Relaxed surfaces of BiGa2OF7 (Imm2)

Miller indices refer to the conventional cell with roughly a = 6.0 Å, b = 7.3 Å, c = 7.4 Å. A slab's termination, or an adsorbate's site, needn't be the most stable one. Unless it was free, the lattice is the bulk crystal's, which may come from another functional.

A (110) slab (3 Bi, 21 F, 6 Ga and 3 O atoms), relaxed in r2SCAN with the first 15 atoms held:
33
Lattice="5.9256 0 0 -1.4076 5.756 0 0 0 28.2126" pbc="T T F"
F 1.3 3.817 11.749
F 1.691 0.632 11.798
F 4.877 1.01 11.847
F 4.687 4.449 11.798
Ga 0.269 4.838 12.956
F 2.77 2.663 14.036
Bi 4.467 1.145 14.082
F 0.168 3.218 14.082
O 1.743 5.225 14.082
F -0.989 5.614 14.128
Ga 1.718 3.701 15.208
F 4.238 1.512 16.317
F 1.698 2.144 16.366
F 3.22 4.083 16.366
F 0.481 4.46 16.415
F 5.187 0.648 6.832
F 0.43 3.245 7.577
Ga 5.261 1.805 8.106
F 3.626 2.457 8.523
Bi 1.631 3.565 9.502
F 0.001 5.004 9.529
F 3.273 5.492 9.538
O 0.382 1.801 9.628
Ga 0.175 0.245 10.643
Ga 3.205 2.519 17.521
O 4.667 3.089 18.536
F 3.047 1.019 18.627
F 1.943 3.48 18.635
Bi 0.158 4.722 18.663
F 0.013 0.64 19.641
Ga 4.918 2.074 20.058
F 0.131 3.479 20.587
F 3.81 1.726 21.331

A (100) slab (4 Bi, 28 F, 8 Ga and 4 O atoms), relaxed in r2SCAN with the first 16 atoms held:
44
Lattice="7.218 0 0 0 7.3173 0 0 0 26.2624" pbc="T T F"
Bi 0 0 11.656
F 3.609 0.924 11.656
O 0 2.131 11.656
F 0 4.682 11.656
F 3.609 5.776 11.656
Ga 0 3.345 13.111
F 1.88 3.512 13.133
F 5.338 3.512 13.133
F 1.729 7.17 13.13
F 5.489 7.17 13.13
Ga 3.609 7.004 13.152
F 3.609 1.023 14.606
F 0 2.117 14.606
Bi 3.609 3.659 14.606
F 0 4.582 14.606
O 3.609 5.789 14.606
F 6.163 6.974 7.154
F 5.247 4.173 7.323
Ga 5.599 5.772 8.253
Bi 3.502 3.449 8.677
F 0.346 2.278 8.794
O 3.88 5.601 8.925
F 3.605 1.141 8.992
F 7.04 4.987 9.14
F 5.197 3.294 9.99
F 5.58 7.088 10.016
Ga 3.546 6.998 10.136
Ga 0.044 3.341 10.173
F 1.982 3.738 10.23
F 1.681 7.03 10.151
F 5.591 0.08 16.033
Ga 7.155 3.339 16.126
F 5.29 3.371 16.111
Ga 3.653 7 16.09
F 1.971 3.43 16.247
F 1.588 6.952 16.273
F 3.431 1.328 17.122
O 0.271 1.943 17.337
F 7.214 4.8 17.271
F 3.955 5.937 17.468
Bi 7.111 7.108 17.586
Ga 1.99 2.113 18.009
F 1.638 0.515 18.939
F 2.554 3.315 19.108

A (110) slab (3 Bi, 21 F, 6 Ga and 3 O atoms), relaxed in r2SCAN with the first 15 atoms held:
33
Lattice="5.9256 0 0 -1.4076 5.756 0 0 0 28.2612" pbc="T T F"
F 1.691 0.632 11.847
F 1.3 3.817 11.798
F 4.687 4.449 11.847
F 4.877 1.01 11.895
Ga 0.269 4.838 13.004
Bi 4.467 1.145 14.131
F 2.77 2.663 14.084
F 0.168 3.218 14.131
O 1.743 5.225 14.131
F -0.989 5.614 14.177
Ga 1.718 3.701 15.257
F 4.238 1.512 16.366
F 1.698 2.144 16.415
F 3.22 4.083 16.415
F 0.481 4.46 16.463
F 5.18 0.648 6.883
F 0.43 3.241 7.626
Ga 5.259 1.803 8.158
F 3.628 2.459 8.583
Bi 1.63 3.567 9.549
F -0.001 5.007 9.575
F 3.273 5.496 9.585
O 0.381 1.803 9.678
Ga 0.175 0.246 10.692
Ga 3.211 2.524 17.531
F 0.411 0.599 17.981
O 4.792 2.968 18.402
F 2.03 3.254 18.747
F 3.455 0.925 18.81
Bi 0.131 4.545 18.788
Ga 5.272 1.363 19.314
F 4.215 5.529 20.175
F 0.131 2.488 20.501

A (101) slab (3 Bi, 21 F, 6 Ga and 3 O atoms), relaxed in r2SCAN with the first 11 atoms held:
33
Lattice="5.9256 0 0 1.5295 5.7248 0 0 0 26.6374" pbc="T T F"
F 0.046 0.036 11.823
Ga 1.596 1.225 12.116
F 6.285 2.646 12.238
F 4.178 5.389 12.238
F 3.098 2.379 12.51
Bi 5.874 4.511 13.477
F 1.576 1.21 14.057
Ga 3.085 2.369 14.444
F 4.116 0.791 14.532
F 1.826 3.772 14.532
O 4.559 3.501 14.814
F 3.455 0.308 7.354
F 1.19 3.259 7.354
F 4.526 3.475 7.56
Ga 5.947 4.567 7.834
F 0.03 0.023 8.01
Bi 2.875 2.208 8.779
F 6.03 4.631 9.691
F 4.703 1.499 9.839
F 2.663 4.157 9.839
Ga 0.125 0.096 9.926
O 1.591 1.221 10.19
F 2.991 2.297 16.37
Ga 4.514 3.466 16.741
F 5.685 1.963 16.847
F 3.364 4.985 16.847
F 6.015 4.619 17.09
Bi 1.315 1.01 18.313
F 4.452 3.419 18.614
Ga 6.02 4.623 19.012
O 7.419 5.697 19.327
F 3.141 0.046 19.52
F 0.855 3.022 19.52

A (103) slab (5 Bi, 35 F, 10 Ga and 5 O atoms), relaxed in r2SCAN with the first 20 atoms held:
55
Lattice="7.218 0 0 3.609 9.5762 0 0 0 25.7545" pbc="T T F"
Bi 3.609 6.92 10.909
Ga 7.218 5.418 11.19
F 5.338 5.502 11.336
F 9.098 5.502 11.336
F 7.218 0.878 11.738
F 7.218 7.273 11.762
Ga 7.218 2.729 12.302
F 1.88 2.773 12.464
F 5.338 2.773 12.464
O 3.609 7.734 12.878
F 7.218 4.584 12.981
Bi 3.609 1.467 13.163
Ga 3.609 9.542 13.444
F 1.88 0.049 13.59
F 5.338 0.049 13.59
F 7.218 1.82 14.016
F 3.609 5.002 13.992
Ga 3.609 6.853 14.556
F 5.489 6.897 14.718
F 8.947 6.897 14.718
F 3.609 2.376 7.508
F 1.806 4.181 7.964
F 5.412 4.181 7.964
Ga 3.609 4.09 8.337
O 7.218 9.127 8.495
Bi 7.218 2.817 8.664
F 3.609 5.849 8.72
Ga 3.609 1.226 9.076
F 1.654 1.508 9.238
F 5.564 1.508 9.238
F 7.218 6.285 9.496
F 3.609 3.077 9.888
Ga 7.218 8.165 10.003
F 5.313 8.237 10.311
F 9.123 8.237 10.311
O 7.218 3.599 10.602
F 3.609 0.528 10.94
O 3.609 2.379 15.131
Bi 7.218 5.526 15.409
F 3.609 8.833 15.491
Ga 3.609 4.138 15.777
F 7.218 9.238 15.933
F 1.753 4.199 16.008
F 5.465 4.199 16.008
F 3.609 6.016 16.281
Ga 3.609 1.458 16.723
F 1.655 1.319 16.79
F 5.562 1.319 16.79
O 7.218 6.414 17.251
Bi 7.218 0.066 17.502
Ga 7.218 8.154 17.456
F 3.609 3.134 17.553
F 5.309 8.239 17.819
F 9.127 8.239 17.819
F 3.609 0.313 18.303
